Relaxed structures: amorphous SiO2/HfO2 with an oxide layer of 75% Dy and 25% V

Each slab has the added oxide between SiO2 below and HfO2 above. Learned potentials melted, quenched and relaxed it. DFT then relaxed only its middle, for up to 12 steps.

A slab (Dy6Hf24O110Si24V2), relaxed in r2SCAN:
166
Lattice="10.5 0 0 0 10.5 0 0 0 29" pbc="T T F"
O 4.976 3.59 5.056
O 7.311 4.863 5.108
O 5.118 6.359 5.117
O 6.064 8.851 5.169
O 5.819 0.955 5.258
O 8.28 0.032 5.389
O 0.345 1.408 5.435
O 8.697 2.614 5.362
O 3.318 1.573 5.535
Si 5.746 4.946 5.573
Si 4.845 2.131 5.808
Si 5.002 7.804 5.846
O 3.46 8.271 5.772
Si 6.719 10.214 5.793
Si 9.296 1.217 5.939
Si 8.514 4.124 5.92
O 9.864 5.05 5.866
Si 1.825 1.175 6.113
O 1.703 10.051 6.118
O 1.164 7.209 6.324
Si 2.095 8.552 6.598
Si 0.31 5.913 6.898
O 5.679 4.941 7.206
O 5.481 2.404 7.319
O 1.847 2.175 7.401
O 7.958 3.794 7.417
O 5.318 7.782 7.446
O 6.62 9.999 7.431
O 9.252 0.925 7.568
O 1.253 4.799 7.63
Si 6.4 3.652 7.89
O 9.771 6.56 7.923
O 2.117 8.838 8.197
Si 1.799 3.466 8.379
Si 5.643 9.071 8.38
O 8.858 8.914 8.597
O 4.357 10.012 8.698
Si 9.008 0.093 8.924
O 3.118 4.108 9.116
Si 9.318 7.443 9.176
Si 2.98 9.546 9.389
O 6.367 3.327 9.472
O 0.928 2.763 9.577
O 7.867 1.021 9.72
O 6.011 8.385 9.806
O 10.294 0.276 9.861
O 2.315 0.398 9.898
O 8.23 6.423 9.892
O 0.039 7.646 10.214
Si 0.999 1.276 10.314
O 4.462 6.115 10.329
Si 7.408 2.454 10.402
Si 3.242 5.012 10.485
O 8.536 3.65 10.65
O 3.489 8.529 10.588
Si 4.865 7.639 10.73
O 1.86 5.832 10.79
Si 8.471 5.248 11.017
Si 0.609 6.667 11.392
O 3.541 4.021 11.713
O 9.879 5.627 11.712
O 6.693 2.071 11.808
O 1.037 1.543 11.86
O 7.173 5.389 12.025
O 5.62 7.611 12.191
O 0.928 7.652 12.614
Dy 5.382 3.608 12.954
Si 6.418 6.463 13.038
Dy 1.859 3.009 13.12
O 1.134 5.04 13.595
Dy 6.97 0.668 13.658
O 5.482 5.541 13.942
O 3.771 2.654 14.005
O 7.496 7.035 14.134
Si 1.256 8.247 14.092
O 0.527 9.712 14.227
O 2.808 8.355 14.384
O 0.356 2.078 14.469
O 6.518 2.465 14.592
O 8.802 0.663 14.692
Si 10.433 0.555 14.881
O 5.487 10.476 15.029
V 0.512 5.418 15.085
O 9.435 4.775 15.193
O 0.592 7.208 15.216
Dy 4.577 1.837 15.738
V 7.01 6.312 15.746
Dy 9.05 2.741 15.908
Dy 4.114 9.028 15.874
O 1.496 4.521 16.146
O 2.988 0.429 16.224
O 6.823 4.641 16.296
O 5.743 7.374 16.254
O 0.096 0.683 16.499
O 8.068 6.827 16.929
Hf 1.685 0.396 17.716
O 7.78 2.258 17.805
O 10.246 3.053 17.771
O 2.816 8.965 17.805
O 5.22 2.325 17.938
O 2.397 2.402 18.002
O 2.745 5.96 18.027
O 5.368 9.508 17.985
O 7.888 9.532 18.043
O 0.146 5.979 18.11
Hf 1.426 4.216 18.208
Hf 6.636 7.823 18.241
O 0.339 9.24 18.176
Hf 6.501 4.009 18.253
O 5.704 5.884 18.363
Hf 6.712 0.63 18.502
Hf 1.474 7.549 18.503
O 8.115 4.327 19.368
O 2.864 0.498 19.544
Hf 3.835 2.345 19.547
Hf 9.362 2.432 19.466
Hf 9.369 9.477 19.498
Hf 4.059 5.864 19.575
Hf 9.358 5.922 19.616
O 8.172 7.545 19.554
Hf 4.002 9.335 19.566
O 0.105 0.79 19.807
O 2.877 4.152 19.759
O 8.111 0.735 19.883
O 5.37 0.665 20.027
O 5.364 3.983 19.985
O 0.152 4.127 20.035
O 2.88 7.618 19.974
O 5.447 7.777 19.976
O 0.15 7.636 20.094
O 4.245 2.409 21.678
O 9.496 2.404 21.677
O 4.247 5.901 21.672
O 9.495 5.906 21.672
O 4.245 9.418 21.67
O 9.493 9.417 21.669
O 1.52 2.407 21.876
O 6.771 2.403 21.866
O 1.518 5.904 21.87
O 6.769 5.899 21.873
O 1.518 9.408 21.866
O 6.767 9.403 21.87
Hf 0.402 0.657 22.161
Hf 5.652 0.654 22.158
Hf 0.404 4.153 22.164
Hf 5.652 4.15 22.163
Hf 0.405 7.656 22.157
Hf 5.658 7.652 22.16
Hf 2.989 2.405 23.264
Hf 8.235 2.401 23.259
Hf 2.99 5.904 23.255
Hf 8.24 5.9 23.258
Hf 2.989 9.408 23.254
Hf 8.24 9.405 23.255
O 4.278 0.657 23.632
O 9.527 0.653 23.634
O 4.28 4.155 23.636
O 9.528 4.155 23.632
O 4.282 7.657 23.625
O 9.532 7.658 23.626
O 1.836 0.654 23.688
O 7.085 0.654 23.684
O 7.088 4.149 23.688
O 1.839 4.158 23.69
O 1.843 7.656 23.678
O 7.093 7.652 23.684

A slab (Dy6Hf24O110Si24V2), relaxed in r2SCAN:
166
Lattice="10.5 0 0 0 10.5 0 0 0 30" pbc="T T F"
O 4.485 0.013 5.112
O 4.401 7.62 5.175
O 4.502 2.638 5.658
Si 3.951 9.093 5.711
O 2.312 8.982 5.752
O 3.802 5.15 5.854
Si 5.057 1.201 6.109
O 6.688 1.162 6.274
O 2.048 3.235 6.486
Si 3.596 3.694 6.502
Si 4.222 6.594 6.455
O 0.42 6.954 6.889
Si 1.615 8.083 6.961
O 10.227 4.294 7.112
O 8.996 0.065 7.161
O 5.656 6.439 7.198
O 4.698 9.013 7.175
O 8.428 6.353 7.387
O 2.917 7.122 7.37
Si 7.608 0.792 7.59
O 4.47 0.941 7.626
Si 0.862 3.185 7.586
Si 9.959 5.845 7.628
O 0.477 1.61 7.769
O 0.916 9.347 7.762
Si 10.395 0.1 8.023
O 4.059 3.789 8.05
Si 6.963 6.134 8.09
Si 5.059 10.08 8.322
O 6.933 4.547 8.38
O 8.03 2.126 8.461
O 6.671 10.283 8.489
O 1.39 3.783 9.013
Si 5.39 4.084 8.995
O 10.252 5.707 9.272
O 6.802 7.104 9.352
O 10.162 10.418 9.61
O 4.303 10.202 9.765
O 5.889 2.839 9.91
Si 7.555 2.441 10.027
Si 0.891 4.841 10.061
O 4.749 5.161 10.089
O 9.107 8.035 10.109
O 2.119 5.847 10.294
Si 10.14 9.143 10.609
O 8.344 3.724 10.694
Si 7.644 7.55 10.679
Si 3.61 6.051 10.833
O 3.712 7.662 10.859
O 1.127 8.517 10.881
O 7.684 1.195 10.958
O 2.933 1.955 10.962
Si 3.856 0.538 11.099
O 0.794 3.871 11.381
O 7.901 6.178 11.515
O 6.907 8.685 11.49
Si 2.533 8.466 11.685
O 5.072 1.036 12.031
Si 1.652 2.578 11.952
Si 7.96 4.646 11.999
O 9.566 9.704 12.015
O 2.986 9.982 11.964
O 0.681 1.323 12.135
Dy 4.58 3.185 12.387
O 3.621 5.48 12.384
Dy 7.071 0.007 12.592
O 6.548 4.045 12.558
Si 10.295 0.286 12.99
O 2.474 7.721 13.135
O 2.504 3.033 13.23
O 8.85 4.626 13.376
O 9.013 1.038 13.612
Si 2.771 6.201 13.668
O 1.337 5.505 13.949
O 6.469 6.359 14.079
O 0.633 9.949 14.082
O 6.819 8.937 14.257
O 9.235 7.45 14.544
O 4.916 3.15 14.628
Dy 6.804 4.276 14.798
V 7.437 7.48 14.785
O 5.764 0.636 14.95
Hf 10.138 5.179 14.897
O 3.621 5.943 14.979
O 0.076 3.264 15.188
O 3.242 1.51 15.528
Hf 9.302 1.642 15.598
Si 4.844 1.805 15.587
O 7.712 2.635 15.642
Dy 2.383 3.607 15.667
Hf 10.055 8.983 15.73
Dy 2.572 9.905 15.686
O 8.393 10.163 15.839
O 8.366 5.588 15.951
O 4.497 8.926 16.052
O 1.309 8.099 16.174
Hf 6.348 9.749 16.36
O 0.453 0.19 16.465
O 6.885 7.686 16.46
O 0.605 5.383 16.857
Dy 4.466 6.76 16.859
O 5.288 1.972 17.141
O 3.672 4.327 17.262
O 6.209 4.897 17.25
O 9.341 1.724 17.605
O 1.411 2.658 17.599
V 7.751 5.587 17.605
O 9.62 8.182 17.607
O 2.608 10.384 17.877
Hf 0.984 7.297 18.1
O 2.915 7.246 18.206
O 7.269 10.297 18.231
O 8.719 4.459 18.28
Hf 0.895 0.912 18.367
Hf 4.977 3.503 18.49
Hf 0.346 4.125 18.546
O 5.169 8.325 18.558
O 7.5 6.778 18.85
Hf 8.222 1.449 19.133
Hf 8.353 8.764 19.117
Hf 3.402 9.169 19.299
O 0.281 5.969 19.484
O 6.786 2.748 19.591
O 9.896 2.674 19.736
O 4.743 5.296 19.66
O 1.359 8.709 19.695
O 9.521 10.403 19.699
O 1.756 3.929 19.986
Hf 5.648 7.075 20.087
O 1.515 0.966 20.316
O 4.345 2.772 20.293
O 4.058 0.021 20.555
O 7.001 8.633 20.591
O 9.535 7.933 20.696
O 4.03 7.846 20.986
Hf 3.389 4.39 21.233
Hf 0.688 2.65 21.319
Hf 0.205 9.662 21.463
Hf 6.036 2.542 21.594
Hf 0.29 6.247 21.575
O 6.848 0.588 21.727
O 6.689 6.345 21.661
O 2.303 5.958 21.872
Hf 3.207 0.867 22.107
O 10.355 1.124 22.25
O 10.396 4.292 22.154
Hf 8.069 7.91 22.189
O 2.454 2.795 22.279
O 7.876 2.998 22.445
O 5.088 4.419 22.381
O 1.921 9.922 22.411
O 0.835 7.833 22.659
Hf 2.926 7.991 22.662
O 9.011 9.589 22.806
O 4.923 1.609 22.931
O 9.132 6.332 22.895
Hf 5.962 10.175 23.344
Hf 8.645 1.248 23.365
Hf 5.73 6.132 23.404
O 4.043 9.723 23.363
O 6.528 8.203 23.515
Hf 8.769 4.375 23.58
O 3.976 6.863 23.907
O 7.115 5.133 24.378
O 7.202 0.556 24.535
O 9.367 2.719 24.484

A slab (Dy6Hf24O110Si24V2), relaxed in r2SCAN:
166
Lattice="10.5 0 0 0 10.5 0 0 0 29" pbc="T T F"
O 0.985 2.749 5.013
O 1.237 5.369 5.14
O 4.037 5.784 5.211
O 2.121 0.061 5.387
O 10.129 0.573 5.388
O 2.299 7.861 5.365
O 9.185 4.072 5.596
Si 1.067 1.28 5.722
Si 0.334 4.105 5.71
O 6.572 4.59 5.699
Si 2.515 6.272 5.688
O 8.583 8.67 5.692
O 7.373 2.01 5.775
O 6.233 7.219 5.759
Si 5.492 5.781 6.025
Si 7.741 3.559 6.227
O 6.373 9.893 6.232
Si 1.964 9.177 6.262
Si 9.562 9.841 6.3
Si 7.108 8.425 6.391
Si 7.122 0.737 6.79
O 0.416 9.106 6.812
O 8.574 0.166 7.317
O 1.441 1.63 7.291
O 0.587 4.054 7.311
O 2.531 6.176 7.305
O 5.068 5.57 7.585
O 2.905 9.26 7.588
O 7.752 3.458 7.882
O 3.155 3.699 7.856
O 6.284 1.317 8.047
Si 1.657 3.068 8.027
O 7.347 8.009 7.951
Si 3.575 5.255 8.14
Si 7.023 2.468 8.941
Si 3.219 9.622 9.124
Si 7.836 7.824 9.461
O 4.332 8.498 9.495
O 3.555 0.634 9.558
O 1.466 2.72 9.621
O 3.354 5.6 9.698
O 8.131 1.722 9.808
O 8.171 6.238 9.823
O 6.029 3.261 9.937
O 10.093 4.368 9.885
O 9.213 8.594 9.852
O 1.892 9.216 9.996
O 10.369 0.373 10.171
O 6.74 8.454 10.449
Si 9.432 5.605 10.652
Si 0.456 3.336 10.801
Si 9.119 1.128 10.911
O 0.155 6.723 10.888
Si 5.173 8.294 10.853
Si 1.074 10.162 10.974
Dy 3.256 2 11.153
Si 3.787 5.726 11.269
O 5.122 6.706 11.325
Si 9.822 8.1 11.284
O 9.927 2.371 11.576
Si 5.769 3.441 11.559
O 4.269 4.158 11.577
O 1.526 3.835 11.864
O 4.819 9.404 11.932
O 8.361 0.283 12.021
O 1.808 0.644 12.024
O 0.327 9.13 12.046
O 5.393 1.949 12.116
O 9.189 5.157 12.188
O 6.76 4.377 12.325
O 2.76 6.29 12.338
O 8.703 7.608 12.26
Dy 6.413 10.474 12.84
Hf 7.44 6.18 12.978
Dy 0.834 5.606 13.124
O 6.771 8.151 13.608
Dy 0.55 0.107 14.103
O 5.425 5.924 14.231
O 0.159 3.795 14.432
O 2.683 4.658 14.503
O 1.988 1.74 14.695
O 8.086 5.808 14.751
O 9.245 8.77 14.75
Si 7.598 8.691 14.88
V 3.89 5.893 14.982
O 7.072 10.251 15.003
O 9.597 1.178 15.071
V 1.602 3.306 15.143
O 0.248 6.401 15.174
O 3.432 7.547 15.373
O 1.419 9.186 15.673
Hf 6.544 5.78 16.143
O 7.156 7.829 16.197
Dy 9.686 4.756 16.347
Hf 10.332 7.955 16.314
O 4.445 5.305 16.416
Hf 8.386 0.614 16.472
Si 2.626 8.436 16.536
O 7.49 4.099 16.565
O 1.247 3.664 16.755
O 9.014 9.398 17.245
O 1.784 7.351 17.439
O 3.421 9.358 17.535
O 6.769 1.318 17.633
O 9.396 6.743 17.634
O 2.444 1.469 17.813
O 9.357 1.677 17.87
O 6.313 6.455 18.008
Hf 7.655 3.046 18.409
Hf 7.529 8.279 18.39
O 9.154 4.323 18.598
O 5.866 9.237 18.659
Dy 2.156 3.242 18.941
Hf 2.753 0.093 19.008
O 3.66 4.922 19.111
O 1.019 5.068 19.118
O 0.866 9.938 19.165
O 6.149 3.88 19.257
Hf 2.383 6.537 19.356
Hf 6.249 0.456 19.513
Hf 9.828 0.573 19.547
Hf 5.486 5.654 19.613
Hf 9.706 5.951 19.577
O 8.118 9.841 19.61
O 4.341 1.21 19.837
O 7.886 7.009 19.976
O 4.182 7.244 20.041
O 7.811 1.862 20.066
O 0.728 2.018 20.075
O 0.672 7.309 20.085
O 2.526 0.638 21.67
O 6.035 0.641 21.668
O 9.536 0.641 21.663
O 2.524 5.89 21.672
O 6.033 5.895 21.668
O 9.53 5.894 21.674
O 2.529 3.162 21.87
O 6.031 3.166 21.86
O 9.53 3.168 21.861
O 2.538 8.415 21.867
O 6.038 8.418 21.858
O 9.541 8.416 21.866
Hf 7.783 2.05 22.149
Hf 0.777 2.048 22.153
Hf 4.281 2.05 22.155
Hf 0.787 7.298 22.16
Hf 4.287 7.301 22.153
Hf 7.787 7.301 22.154
Hf 6.032 4.635 23.249
Hf 2.529 4.633 23.255
Hf 9.53 4.634 23.255
Hf 2.539 9.884 23.255
Hf 6.04 9.883 23.25
Hf 9.54 9.886 23.251
O 0.782 0.673 23.625
O 4.284 0.675 23.623
O 7.792 0.675 23.619
O 0.781 5.923 23.632
O 4.28 5.925 23.621
O 7.778 5.927 23.627
O 0.775 3.482 23.682
O 4.283 3.486 23.68
O 7.779 3.484 23.678
O 0.792 8.731 23.687
O 4.294 8.733 23.682
O 7.787 8.734 23.68

A slab (Dy6Hf24O110Si24V2), relaxed in r2SCAN:
166
Lattice="10.5 0 0 0 10.5 0 0 0 29" pbc="T T F"
O 3.092 10.142 5.042
O 5.09 1.649 5.059
O 2.459 2.173 5.075
O 7.808 2.2 5.324
O 2.63 7.328 5.349
Si 3.602 1.123 5.545
O 10.441 2.784 5.639
O 6.095 4.151 5.586
O 2.141 4.635 5.732
O 9.418 0.23 5.803
Si 6.279 2.517 5.776
O 0.182 6.115 5.795
Si 3.26 8.761 5.892
Si 1.507 3.139 5.971
Si 9.194 1.832 6.101
Si 1.749 6.162 6.125
O 4.846 8.746 6.115
O 8.343 5.433 6.231
O 9.32 8.074 6.359
O 6.265 6.781 6.531
Si 6.777 5.261 6.576
Si 9.443 6.507 6.731
O 7.219 9.412 6.654
Si 8.832 9.543 6.755
Si 6.088 8.315 7.022
O 3.617 1.126 7.175
O 6.202 2.205 7.375
O 2.619 8.9 7.37
O 1.699 2.822 7.566
O 8.988 1.961 7.725
O 1.749 6.509 7.732
O 6.53 4.688 8.076
Si 3.077 2.262 8.202
O 4.138 3.494 8.303
O 9.324 9.931 8.254
O 9.465 6.393 8.362
Si 2.61 7.685 8.444
Si 5.746 3.326 8.453
O 5.972 8.357 8.654
O 3.969 6.852 8.758
Si 9.453 0.867 8.946
O 2.838 1.254 9.478
O 0.416 0.701 9.642
O 2.073 8.777 9.625
Si 8.503 6.129 9.665
O 6.919 6.476 9.693
Si 5.309 6.91 9.841
O 6.171 3.137 10.012
Si 1.881 10.475 10.043
O 8.294 0.973 10.085
O 8.849 4.657 10.132
Dy 6.773 9.602 10.404
O 4.848 5.468 10.646
O 8.966 7.362 10.662
O 5.254 8.099 11.018
Dy 8.307 2.975 11.192
Si 5.514 4.147 11.248
O 5.229 0.31 11.317
O 2.215 10.314 11.592
O 4.454 3.04 11.84
O 0.521 6.414 12.004
Si 9.663 7.309 12.106
O 6.825 4.38 12.165
Si 4.929 1.565 12.359
Dy 3.832 9.229 12.46
O 9.873 3.453 12.568
O 9.948 8.79 12.602
O 3.163 6.975 12.678
O 6.435 1.882 12.934
V 1.854 6.051 13.043
O 1.911 4.298 13.065
O 8.663 6.777 13.301
O 7.769 10.264 13.3
O 3.992 0.91 13.488
Si 0.589 3.466 13.609
Si 7.223 1.075 14.118
O 1.088 2.062 14.243
Dy 7.889 4.602 14.19
Hf 8.77 8.778 14.233
O 8.321 2.217 14.538
O 1.494 6.437 14.669
O 4.441 8.749 14.7
O 10.351 4.135 14.969
O 6.008 4.121 15.072
O 9.867 -0.001 15.284
O 6.374 0.512 15.35
Dy 2.902 1.206 15.396
O 10.219 8.101 15.481
O 1.947 9.607 15.511
O 7.328 8.162 15.587
Hf 9.995 2.004 15.777
O 4.038 5.781 15.766
Hf 3.143 7.549 15.837
O 8.535 5.778 15.969
Si 4.816 4.399 16.119
Si 0.429 9.467 16.07
Hf 5.769 9.268 16.202
O 3.607 3.251 16.298
Hf 0.067 6.106 16.27
O 1.19 1.878 16.981
O 4.226 0.277 17.116
O 1.574 7.301 17.115
O 4.362 8.098 17.243
O 8.888 2.116 17.362
Hf 7.783 6.888 17.49
O 5.664 4.526 17.581
O 0.471 4.664 17.629
O 0.21 9.732 17.627
O 9.609 7.24 17.898
O 6.283 1.548 17.983
Hf 2.169 3.423 18.035
O 6.643 8.513 18.021
Hf 7.437 3.211 18.43
V 4.804 1.03 18.552
O 8.123 5.187 18.622
O 3.095 5.011 18.685
O 3.682 2.302 18.94
Hf 0.948 8.244 19.008
Dy 10.258 1.244 19.206
O 2.871 8.261 19.302
Hf 4.772 8.292 19.305
Hf 4.809 4.74 19.514
Hf 9.992 4.777 19.497
O 8.883 3.023 19.732
O 0.947 3.136 19.704
O 5.216 10.229 19.665
O 5.66 6.514 19.808
O 6.118 3.266 19.942
O 0.596 6.442 19.948
O 0.749 10 19.994
O 4.735 1.297 21.594
O 9.986 1.302 21.582
O 4.731 4.792 21.596
O 9.981 4.798 21.583
O 4.732 8.288 21.596
O 9.983 8.299 21.584
O 2.015 1.297 21.778
O 7.263 1.295 21.788
O 2.011 4.801 21.78
O 7.258 4.792 21.796
O 2.012 8.299 21.78
O 7.261 8.294 21.791
Hf 0.897 3.048 22.061
Hf 6.146 3.042 22.083
Hf 0.896 6.549 22.064
Hf 6.146 6.543 22.082
Hf 0.898 10.049 22.064
Hf 6.15 10.044 22.078
Hf 3.481 1.295 23.175
Hf 8.739 1.296 23.173
Hf 3.479 4.796 23.177
Hf 8.738 4.793 23.175
Hf 3.48 8.295 23.177
Hf 8.736 8.295 23.174
O 10.034 3.048 23.54
O 10.032 6.546 23.541
O 4.776 10.045 23.545
O 10.032 10.051 23.539
O 2.334 3.048 23.591
O 4.776 3.042 23.555
O 7.591 3.042 23.608
O 2.334 6.549 23.596
O 4.777 6.541 23.555
O 7.592 6.546 23.604
O 2.333 10.047 23.599
O 7.59 10.046 23.604

A slab (Dy6Hf24O110Si24V2), relaxed in r2SCAN:
166
Lattice="10.5 0 0 0 10.5 0 0 0 30" pbc="T T F"
O 4.387 8.602 5.483
O 2.157 7.042 5.623
O 7.006 9.18 5.648
O 1.742 9.541 5.701
O 4.971 0.527 5.893
O 9.665 8.575 5.91
Si 2.89 8.423 6.058
Si 5.517 9.542 6.199
O 5.868 2.868 6.337
O 10.315 5.756 6.302
O 10.125 0.453 6.43
O 2.182 4.626 6.362
O 7.888 6.806 6.406
O 8.047 4.34 6.507
Si 8.16 8.385 6.481
Si 0.329 9.527 6.52
O 3.144 2.26 6.645
Si 1.388 6 6.6
Si 4.702 1.822 6.804
O 0.4 2.81 6.821
Si 8.85 5.644 6.971
Si 1.938 3.24 7.125
Si 7.188 3.207 7.229
Si 9.874 1.693 7.402
O 8.286 2.009 7.384
O 3.113 8.473 7.675
O 5.635 9.435 7.813
O 1.496 6.551 8.131
O 8.072 8.752 8.076
O 0.643 9.047 8.058
O 4.987 1.571 8.396
O 8.966 5.626 8.594
Si 1.843 8.073 8.599
O 1.97 3.516 8.71
O 6.578 3.609 8.699
O 10.328 1.296 8.887
Si 6.776 9.222 8.94
Si 5.548 2.651 9.493
O 6.036 8.159 9.939
O 7.298 10.44 9.851
O 4.253 3.41 10.028
Si 2.671 3.2 10.105
Si 9.105 5.995 10.186
O 2.054 8.202 10.178
Si 0.464 1.344 10.351
O 2.069 1.702 10.4
O 9.177 7.566 10.551
O 0.031 5.353 10.706
O 6.201 2.026 10.843
O 7.948 5.269 11.039
Si 6.611 0.522 11.216
O 2.314 4.269 11.239
O 0.25 10.446 11.169
O 10.224 2.484 11.287
Si 5.455 8.469 11.431
O 5.31 10.091 11.542
Si 2.43 7.972 11.735
Si 1.142 5.19 11.82
O 4.038 7.785 11.791
O 1.724 6.622 12.319
Dy 8.758 8.705 12.254
O 7.68 0.285 12.386
O 6.603 7.874 12.408
O 1.96 9.234 12.656
Si 0.822 10.395 12.744
Si 0.193 2.649 12.831
Dy 6.987 5.758 12.802
O 5.087 4.633 12.977
O 1.282 1.437 13.101
O 0.645 4.23 13.111
O 10.03 10.008 13.618
O 8.941 7.05 13.763
O 9.584 2.506 13.989
O 6.886 2.933 14.061
V 5.304 3.459 14.142
O 4.114 2.209 14.236
Dy 8.149 0.889 14.447
O 5.895 0.448 15.049
O 6.956 6.22 15.041
Si 8.13 7.357 15.143
O 7.731 8.94 15.159
Dy 10.316 3.807 15.646
O 3.215 10.473 15.613
V 4.312 1.098 15.719
O 5.132 4.246 15.734
O 1.72 4.306 16.359
O 5.099 8.404 16.497
Hf 6.527 9.796 16.644
O 0.27 1.933 16.692
O 8.707 6.983 16.663
O 8.162 0.69 16.755
O 8.563 3.553 16.844
Hf 3.509 4.75 16.844
O 3.534 2.362 16.899
Dy 6.953 5.066 16.959
O 2.762 6.798 16.995
O 5.288 0.732 17.408
Si 4.195 7.519 17.457
O 4.955 6.083 17.702
Hf 9.123 1.906 17.986
Hf 1.666 2.357 18.151
O 6.328 3.462 18.5
O 7.095 8.964 18.466
O 0.128 3.628 18.581
Hf 8.634 7.54 18.645
O 10.206 8.922 18.552
O 3.31 3.877 18.663
O 3.606 8.483 18.678
Hf 4.777 2.154 18.798
Dy 1.459 7.573 18.751
O 7.486 5.931 18.955
O 0.33 1.113 19.096
O 2.98 1.098 19.236
O 10.119 6.371 19.256
O 8.414 0.703 19.714
O 5.357 0.659 20.035
Hf 6.712 4.576 20.224
Hf 0.08 4.671 20.247
O 1.917 6.052 20.175
Hf 3.614 9.88 20.198
Hf 10.217 10.08 20.162
Hf 6.9 9.906 20.267
Hf 3.501 4.911 20.421
O 5.193 5.848 20.488
O 1.643 9.107 20.526
O 5.033 3.276 20.715
O 8.678 3.824 20.677
O 8.627 8.668 20.678
O 1.701 3.498 20.78
O 5.216 8.776 20.801
O 3.411 4.65 22.384
O 6.913 4.646 22.384
O 10.411 4.649 22.383
O 3.418 9.895 22.38
O 6.913 9.898 22.382
O 10.419 9.9 22.379
O 3.414 2.121 22.57
O 6.91 2.121 22.575
O 10.412 2.124 22.577
O 3.412 7.37 22.58
O 6.916 7.368 22.572
O 10.408 7.372 22.578
Hf 1.663 3.239 22.863
Hf 5.161 3.241 22.865
Hf 8.66 3.239 22.865
Hf 1.661 8.486 22.863
Hf 5.165 8.486 22.864
Hf 8.662 8.488 22.863
Hf 3.415 0.651 23.961
Hf 6.911 0.653 23.966
Hf 10.414 0.651 23.963
Hf 3.409 5.9 23.97
Hf 6.912 5.902 23.967
Hf 10.407 5.901 23.968
O 1.66 4.605 24.339
O 5.159 4.608 24.34
O 8.66 4.609 24.339
O 1.667 9.855 24.334
O 5.166 9.858 24.336
O 8.666 9.861 24.331
O 1.666 1.797 24.387
O 5.16 1.802 24.393
O 8.66 1.801 24.392
O 1.656 7.047 24.392
O 5.165 7.05 24.391
O 8.658 7.053 24.398
